Relaxed structures from a DFT study of MoOCl4 adsorbed on 4H-SiC(0001), with one OH on each top Si atom

They can include metastable forms and reference structures, such as a clean host or a free molecule. Learned potentials proposed many of the starting structures, and made any amorphous part.

A slab (C48Cl4H24MoO13Si48), relaxed in r2SCAN+rVV10 with the first 36 atoms held:
138
Lattice="10.6518 0 0 -5.3259 9.2248 0 0 0 32" pbc="T T F"
H 0 0 5
H 5.326 0 5
H 2.663 1.538 5
H 7.989 1.538 5
H 0 3.075 5
H 5.326 3.075 5
H -2.663 4.613 5
H 2.663 4.613 5
H 0 6.15 5
H 5.326 6.15 5
H -2.663 7.688 5
H 2.663 7.688 5
C 0 0 6.098
C 5.326 0 6.098
C 2.663 1.537 6.098
C 7.989 1.537 6.098
C 0 3.075 6.098
C 5.326 3.075 6.098
C -2.663 4.612 6.098
C 2.663 4.612 6.098
C 0 6.15 6.098
C 5.326 6.15 6.098
C -2.663 7.687 6.098
C 2.663 7.687 6.098
Si 3.551 0 6.729
Si 8.877 0 6.729
Si 0.888 1.537 6.729
Si 6.213 1.537 6.729
Si -1.775 3.075 6.729
Si 3.551 3.075 6.729
Si 0.888 4.612 6.729
Si 6.213 4.612 6.729
Si -1.775 6.15 6.729
Si 3.551 6.15 6.729
Si -4.438 7.687 6.729
Si 0.888 7.687 6.729
C 3.55 0.001 8.616
C 8.876 0.001 8.616
C 0.887 1.536 8.616
C 6.213 1.536 8.616
C -1.776 3.076 8.616
C 3.55 3.076 8.616
C 0.888 4.611 8.616
C 6.213 4.611 8.616
C -1.776 6.151 8.616
C 3.55 6.151 8.616
C 0.887 7.686 8.616
C 6.213 7.686 8.616
Si 2.662 1.539 9.247
Si 7.988 1.539 9.247
Si -0.001 3.073 9.246
Si 5.325 3.073 9.248
Si -2.664 4.614 9.248
Si 2.663 4.614 9.247
Si -0.001 6.148 9.246
Si 5.325 6.148 9.248
Si -2.664 7.688 9.247
Si 2.662 7.689 9.247
Si -0.001 9.223 9.247
Si 5.325 9.223 9.247
C 2.663 1.541 11.129
C 7.988 1.542 11.128
C 0 3.07 11.127
C 5.326 3.071 11.13
C -2.664 4.617 11.13
C 2.664 4.616 11.129
C 0 6.145 11.127
C 5.326 6.146 11.13
C -2.663 7.691 11.129
C 2.663 7.692 11.128
C 0 9.221 11.128
C 5.326 9.22 11.129
Si 1.775 0.006 11.766
Si 7.101 0.006 11.765
Si 4.438 1.531 11.767
Si 9.763 1.532 11.764
Si 1.775 3.08 11.765
Si 7.101 3.081 11.767
Si -0.888 4.606 11.765
Si 4.439 4.607 11.768
Si -3.552 6.156 11.769
Si 1.775 6.155 11.764
Si -0.887 7.681 11.764
Si 4.438 7.681 11.766
C 1.78 0.015 13.655
C 7.106 0.017 13.654
C 4.443 1.521 13.658
C 9.768 1.522 13.653
C 1.78 3.09 13.655
C 7.106 3.091 13.657
C -0.882 4.596 13.653
C 4.444 4.597 13.659
C -3.547 6.166 13.661
C 1.78 6.165 13.652
C -0.881 7.67 13.651
C 4.442 7.672 13.655
Si 2.674 1.556 14.269
Si 8.001 1.555 14.267
Si 0.012 3.056 14.267
Si 5.338 3.056 14.27
Si -2.649 4.631 14.268
Si 2.673 4.631 14.265
Si 0.013 6.13 14.265
Si 5.336 6.135 14.274
Si -2.648 7.707 14.266
Si 2.673 7.705 14.265
Si -5.315 9.207 14.264
Si 0.013 9.204 14.268
O 2.78 1.624 15.916
O 8.113 1.623 15.913
O 0.12 2.984 15.913
O 5.45 2.988 15.916
O -2.52 4.693 15.91
O 2.781 4.697 15.909
O 0.121 6.058 15.911
O 5.425 6.07 15.924
O -2.518 7.777 15.909
O 2.774 7.768 15.908
O 0.119 9.129 15.913
O -5.2 9.15 15.906
H 1.976 1.962 16.339
H 7.314 1.971 16.34
H -0.681 2.636 16.336
H 4.65 2.646 16.345
H 1.994 5.069 16.338
H -0.677 5.705 16.333
H 4.637 5.673 16.332
H 1.977 8.117 16.337
H -0.676 8.76 16.33
H 7.35 5.035 16.37
H -3.276 8.175 16.361
H 4.637 8.878 16.359
Cl 4.04 5.529 18.917
Cl 7.2 5.642 18.938
Cl 3.933 8.688 18.867
Cl -3.568 8.795 18.877
Mo 5.559 7.168 19.44
O 5.549 7.198 21.088

A slab (C48Cl4H24MoO13Si48), relaxed in r2SCAN+rVV10 with the first 36 atoms held:
138
Lattice="10.6518 0 0 -5.3259 9.2248 0 0 0 32" pbc="T T F"
H 0 0 5
H 5.326 0 5
H 2.663 1.538 5
H 7.989 1.538 5
H 0 3.075 5
H 5.326 3.075 5
H -2.663 4.613 5
H 2.663 4.613 5
H 0 6.15 5
H 5.326 6.15 5
H -2.663 7.688 5
H 2.663 7.688 5
C 0 0 6.098
C 5.326 0 6.098
C 2.663 1.537 6.098
C 7.989 1.537 6.098
C 0 3.075 6.098
C 5.326 3.075 6.098
C -2.663 4.612 6.098
C 2.663 4.612 6.098
C 0 6.15 6.098
C 5.326 6.15 6.098
C -2.663 7.687 6.098
C 2.663 7.687 6.098
Si 3.551 0 6.729
Si 8.877 0 6.729
Si 0.888 1.537 6.729
Si 6.213 1.537 6.729
Si -1.775 3.075 6.729
Si 3.551 3.075 6.729
Si 0.888 4.612 6.729
Si 6.213 4.612 6.729
Si -1.775 6.15 6.729
Si 3.551 6.15 6.729
Si -4.438 7.687 6.729
Si 0.888 7.687 6.729
C 3.55 0.001 8.616
C 8.876 0.001 8.616
C 0.887 1.536 8.616
C 6.213 1.536 8.616
C -1.776 3.076 8.616
C 3.55 3.076 8.616
C 0.887 4.611 8.616
C 6.213 4.611 8.616
C -1.776 6.151 8.616
C 3.551 6.151 8.616
C -4.439 7.686 8.616
C 0.887 7.686 8.616
Si 2.662 1.539 9.247
Si 7.988 1.539 9.247
Si -0.001 3.074 9.247
Si 5.325 3.073 9.247
Si -2.664 4.614 9.248
Si 2.662 4.614 9.246
Si -0.001 6.148 9.248
Si 5.325 6.149 9.247
Si -2.664 7.689 9.248
Si 2.662 7.689 9.246
Si -0.001 9.223 9.247
Si 5.325 9.223 9.247
C 2.663 1.541 11.128
C 7.989 1.542 11.129
C 0 3.071 11.129
C 5.326 3.07 11.128
C -2.663 4.616 11.13
C 2.663 4.617 11.127
C -0.001 6.145 11.13
C 5.327 6.146 11.129
C -2.663 7.691 11.13
C 2.663 7.691 11.127
C 0 9.22 11.128
C 5.326 9.221 11.129
Si 1.775 0.006 11.767
Si 7.1 0.005 11.764
Si 4.438 1.531 11.765
Si 9.764 1.532 11.766
Si 1.776 3.081 11.764
Si 7.101 3.081 11.766
Si -0.889 4.606 11.769
Si 4.438 4.607 11.764
Si -3.55 6.155 11.768
Si 1.775 6.156 11.765
Si -0.888 7.681 11.767
Si 4.438 7.682 11.765
C 1.78 0.016 13.658
C 7.105 0.015 13.653
C 4.443 1.521 13.654
C 9.77 1.522 13.655
C 1.782 3.092 13.651
C 7.105 3.09 13.655
C -0.884 4.596 13.661
C 4.443 4.597 13.652
C -3.545 6.165 13.659
C 1.781 6.166 13.653
C -0.883 7.671 13.657
C 4.443 7.672 13.654
Si 2.675 1.557 14.268
Si 8 1.554 14.264
Si 0.015 3.055 14.266
Si 5.336 3.057 14.265
Si -2.653 4.627 14.274
Si 2.676 4.632 14.265
Si 0.014 6.131 14.268
Si 5.336 6.132 14.264
Si -2.651 7.705 14.27
Si 2.675 7.706 14.267
Si -5.314 9.207 14.269
Si 0.013 9.207 14.267
O 2.782 1.632 15.913
O 8.116 1.61 15.906
O 0.146 2.986 15.909
O 5.437 2.995 15.908
O -2.565 4.691 15.924
O 2.785 4.703 15.911
O 0.143 6.068 15.911
O 5.443 6.066 15.909
O -2.539 7.774 15.916
O 2.783 7.777 15.913
O -5.208 9.138 15.916
O 0.124 9.14 15.914
H 1.986 2 16.33
H 4.64 2.648 16.338
H 1.985 5.056 16.333
H 7.299 5.089 16.332
H 4.657 5.694 16.337
H -3.339 8.115 16.345
H 1.982 8.124 16.336
H -0.675 8.793 16.34
H 4.639 8.802 16.34
H 7.302 1.878 16.36
H -0.614 2.59 16.362
H -0.64 5.729 16.37
Cl -0.898 2.002 18.881
Cl 6.603 2.057 18.867
Cl -0.832 5.159 18.939
Cl 6.657 5.216 18.906
Mo 8.203 3.606 19.438
O 8.189 3.579 21.087

A slab (C48Cl4H24MoO13Si48), relaxed in r2SCAN+rVV10 with the first 36 atoms held:
138
Lattice="10.6518 0 0 -5.3259 9.2248 0 0 0 32" pbc="T T F"
H 0 0 5
H 5.326 0 5
H 2.663 1.538 5
H 7.989 1.538 5
H 0 3.075 5
H 5.326 3.075 5
H -2.663 4.613 5
H 2.663 4.613 5
H 0 6.15 5
H 5.326 6.15 5
H -2.663 7.688 5
H 2.663 7.688 5
C 0 0 6.098
C 5.326 0 6.098
C 2.663 1.537 6.098
C 7.989 1.537 6.098
C 0 3.075 6.098
C 5.326 3.075 6.098
C -2.663 4.612 6.098
C 2.663 4.612 6.098
C 0 6.15 6.098
C 5.326 6.15 6.098
C -2.663 7.687 6.098
C 2.663 7.687 6.098
Si 3.551 0 6.729
Si 8.877 0 6.729
Si 0.888 1.537 6.729
Si 6.213 1.537 6.729
Si -1.775 3.075 6.729
Si 3.551 3.075 6.729
Si 0.888 4.612 6.729
Si 6.213 4.612 6.729
Si -1.775 6.15 6.729
Si 3.551 6.15 6.729
Si -4.438 7.687 6.729
Si 0.888 7.687 6.729
C 3.55 0.001 8.616
C 8.876 0.001 8.616
C 0.887 1.536 8.616
C 6.213 1.536 8.616
C -1.776 3.076 8.616
C 3.55 3.076 8.616
C 0.887 4.611 8.616
C 6.213 4.611 8.616
C -1.776 6.151 8.616
C 3.55 6.151 8.616
C 0.887 7.686 8.616
C 6.213 7.686 8.616
Si 2.662 1.539 9.247
Si 7.988 1.539 9.247
Si -0.001 3.073 9.247
Si 5.325 3.073 9.247
Si -2.664 4.614 9.247
Si 2.662 4.614 9.247
Si -0.001 6.148 9.247
Si 5.325 6.148 9.248
Si -2.664 7.689 9.247
Si 2.662 7.689 9.247
Si -0.001 9.223 9.247
Si 5.325 9.223 9.247
C 2.663 1.542 11.128
C 7.989 1.541 11.129
C 0 3.07 11.129
C 5.325 3.07 11.129
C -2.663 4.616 11.129
C 2.663 4.617 11.129
C 0 6.145 11.128
C 5.326 6.146 11.13
C -2.663 7.691 11.128
C 2.663 7.691 11.129
C 0 9.22 11.129
C 5.325 9.221 11.128
Si 1.774 0.007 11.764
Si 7.1 0.006 11.766
Si 4.438 1.531 11.766
Si 9.763 1.532 11.766
Si 1.775 3.081 11.766
Si 7.101 3.081 11.765
Si -0.888 4.606 11.765
Si 4.438 4.606 11.767
Si -3.551 6.156 11.766
Si 1.775 6.156 11.766
Si -0.888 7.681 11.765
Si 4.438 7.681 11.766
C 1.779 0.018 13.651
C 7.105 0.016 13.656
C 4.443 1.52 13.657
C 9.768 1.522 13.656
C 1.78 3.092 13.656
C 7.106 3.09 13.654
C -0.882 4.596 13.655
C 4.444 4.596 13.657
C -3.544 6.165 13.656
C 1.78 6.166 13.656
C -0.883 7.67 13.654
C 4.443 7.671 13.656
Si 2.674 1.557 14.265
Si 8 1.556 14.268
Si 0.012 3.056 14.268
Si 5.338 3.055 14.265
Si -2.65 4.629 14.265
Si 2.675 4.632 14.269
Si 0.011 6.131 14.268
Si 5.34 6.132 14.268
Si -2.652 7.708 14.263
Si 2.674 7.706 14.268
Si -5.315 9.206 14.266
Si 0.011 9.204 14.269
O 2.776 1.627 15.913
O 8.108 1.624 15.914
O 0.125 2.983 15.914
O 5.453 2.982 15.911
O -2.524 4.684 15.908
O 2.785 4.704 15.915
O 0.121 6.064 15.914
O 5.452 6.064 15.912
O -2.556 7.799 15.908
O 2.779 7.776 15.912
O -5.194 9.142 15.91
O 0.118 9.13 15.915
H 1.975 1.979 16.332
H 7.307 1.97 16.338
H -0.678 2.647 16.341
H 4.65 2.65 16.342
H 1.988 5.059 16.339
H 4.652 5.732 16.348
H 1.981 8.13 16.335
H -3.302 8.278 16.306
H -0.675 8.767 16.339
H 7.313 4.934 16.37
H -0.679 5.731 16.351
H 4.678 8.781 16.359
Cl 6.225 4.679 18.832
Cl -1.741 6.329 18.907
Cl 4.565 7.37 18.856
Cl -3.398 9.015 18.875
Mo -3.92 6.844 19.414
O -3.943 6.835 21.063

A slab (C48Cl4H24MoO13Si48), relaxed in r2SCAN+rVV10 with the first 36 atoms held:
138
Lattice="10.6518 0 0 -5.3259 9.2248 0 0 0 32" pbc="T T F"
H 0 0 5
H 5.326 0 5
H 2.663 1.538 5
H 7.989 1.538 5
H 0 3.075 5
H 5.326 3.075 5
H -2.663 4.613 5
H 2.663 4.613 5
H 0 6.15 5
H 5.326 6.15 5
H -2.663 7.688 5
H 2.663 7.688 5
C 0 0 6.098
C 5.326 0 6.098
C 2.663 1.537 6.098
C 7.989 1.537 6.098
C 0 3.075 6.098
C 5.326 3.075 6.098
C -2.663 4.612 6.098
C 2.663 4.612 6.098
C 0 6.15 6.098
C 5.326 6.15 6.098
C -2.663 7.687 6.098
C 2.663 7.687 6.098
Si 3.551 0 6.729
Si 8.877 0 6.729
Si 0.888 1.537 6.729
Si 6.213 1.537 6.729
Si -1.775 3.075 6.729
Si 3.551 3.075 6.729
Si 0.888 4.612 6.729
Si 6.213 4.612 6.729
Si -1.775 6.15 6.729
Si 3.551 6.15 6.729
Si -4.438 7.687 6.729
Si 0.888 7.687 6.729
C 3.55 0.001 8.616
C 8.876 0.001 8.616
C 0.887 1.536 8.616
C 6.213 1.536 8.616
C -1.776 3.076 8.616
C 3.55 3.076 8.616
C 0.887 4.611 8.616
C 6.213 4.611 8.616
C -1.776 6.151 8.616
C 3.55 6.151 8.616
C 0.887 7.686 8.616
C 6.213 7.686 8.616
Si 2.662 1.539 9.247
Si 7.988 1.539 9.247
Si -0.001 3.074 9.247
Si 5.325 3.073 9.247
Si -2.664 4.614 9.247
Si 2.662 4.614 9.246
Si -0.001 6.148 9.247
Si 5.325 6.148 9.247
Si -2.664 7.689 9.247
Si 2.662 7.689 9.247
Si -0.001 9.223 9.247
Si 5.325 9.223 9.247
C 2.663 1.542 11.128
C 7.989 1.542 11.128
C 0 3.071 11.129
C 5.325 3.07 11.128
C -2.663 4.617 11.129
C 2.663 4.617 11.127
C 0 6.146 11.129
C 5.326 6.146 11.128
C -2.663 7.692 11.129
C 2.663 7.692 11.128
C 0 9.22 11.129
C 5.326 9.22 11.129
Si 1.775 0.006 11.766
Si 7.1 0.006 11.766
Si 4.437 1.531 11.765
Si 9.764 1.531 11.765
Si 1.775 3.082 11.765
Si 7.1 3.081 11.765
Si -0.888 4.606 11.767
Si 4.437 4.606 11.765
Si -3.552 6.157 11.766
Si 1.775 6.157 11.765
Si -0.888 7.681 11.767
Si 4.438 7.681 11.766
C 1.78 0.017 13.657
C 7.106 0.017 13.655
C 4.442 1.52 13.655
C 9.769 1.521 13.654
C 1.781 3.092 13.653
C 7.105 3.091 13.655
C -0.882 4.596 13.657
C 4.443 4.596 13.654
C -3.546 6.167 13.656
C 1.781 6.167 13.653
C -0.883 7.67 13.657
C 4.443 7.671 13.656
Si 2.675 1.558 14.267
Si 8 1.557 14.267
Si 0.013 3.055 14.266
Si 5.336 3.056 14.265
Si -2.652 4.631 14.267
Si 2.675 4.633 14.266
Si 0.013 6.13 14.268
Si 5.338 6.13 14.268
Si -2.651 7.706 14.269
Si 2.675 7.707 14.267
Si -5.314 9.206 14.267
Si 0.012 9.206 14.268
O 2.78 1.634 15.914
O 8.12 1.623 15.909
O 0.131 2.979 15.911
O 5.434 2.985 15.91
O -2.547 4.7 15.91
O 2.78 4.709 15.912
O 0.142 6.061 15.911
O 5.444 6.054 15.914
O -2.542 7.782 15.915
O 2.783 7.782 15.913
O -5.208 9.134 15.914
O 0.118 9.133 15.914
H 1.983 1.997 16.331
H -0.642 2.579 16.341
H 4.638 2.621 16.328
H 7.3 5.032 16.338
H 1.982 5.075 16.326
H 4.647 5.693 16.333
H -3.341 8.135 16.337
H 1.985 8.139 16.334
H -0.679 8.773 16.334
H 4.641 8.789 16.335
H 7.343 1.987 16.361
H -0.632 5.698 16.367
O -0.873 4.795 18.454
Cl 7.06 3.236 18.806
Cl -0.863 1.684 18.864
Mo -1.498 3.771 19.593
Cl -2.565 5.164 21.061
Cl 0.157 3.577 21.159
